Computed properties of In4RhCu (I422)

This crystal was derived from Mg4RhCu (I422; itself a constructed crystal) by replacing Mg by In.

How was it computed?
We optimised the atoms and lattice with plane-wave PBEsol in our DFT code, keeping the symmetry. For comparison we relaxed it with the hybrid HSE06 (our DFT code) and the machine-learned potential MACE-MPA-0.

Computing times, on virtual CPUs of a shared Intel Xeon server
Method | k-points | One run
PBEsol (our DFT code) | 9×9×9 | 69 s on 1 CPU
MS-B86bl (VASP) | 9×9×9 | not given
r2SCAN (our DFT code) | 9×9×9 | 76 s on 1 CPU
HSEsol (our DFT code) | 9×9×9 | 82 s on 12 CPUs
HSE06 (our DFT code) | 9×9×9 | 79 s on 12 CPUs
MACE-MPA-0 | n/a | under 1 s on 1 CPU
One run is the wall time to compute the 6-atom cell from scratch, at fixed geometry with those k-points, plus any analysis of its bands, orbitals and charges, which differs between methods.

PBEsol: This metal's shear constants change too much with the k-mesh or smearing to give. HSE06 tends to make a metal's bands too wide and its moments too large, so a GGA is often nearer to measurement. The density of states is a broadened average over interpolated bands, and can be 20% or more from the value at the Fermi level itself.

Where are the atoms?
The crystal is tetragonal (I422). Its primitive cell in extended XYZ format, in Å:
6
Lattice="0 2.6813 -4.6231 0 2.6813 4.6231 4.6231 -2.6813 0" pbc="T T T"
In 3.852 1.341 -2.312
In 2.312 1.341 0.771
In 0.771 1.341 -2.312
In 2.312 1.341 3.852
Cu 0 2.681 0
Rh 0 0 0

What does the calculation predict?
Property | Method and value
Formation energy (eV/atom) | PBEsol gives −0.205, HSE06 gives −0.292, MACE-MPA-0 gives −0.206
Volume per atom (Å³) | PBEsol gives 19.10, HSE06 gives 19.67, MACE-MPA-0 gives 19.92
Bulk modulus (GPa) | PBEsol gives 94, MACE-MPA-0 gives 74
Density of states at E_F (states/eV per atom) | PBEsol gives 0.41, HSE06 gives 0.32
Highest phonon at Γ (cm⁻¹) | PBEsol gives 215, MACE-MPA-0 gives 185

It has no band gap in PBEsol, and the states at the Fermi level are mainly In p and Rh d. It has none in HSEsol or HSE06 either.

What is known of its stability?
At 0 K, PBEsol finds no imaginary vibration at the zone centre.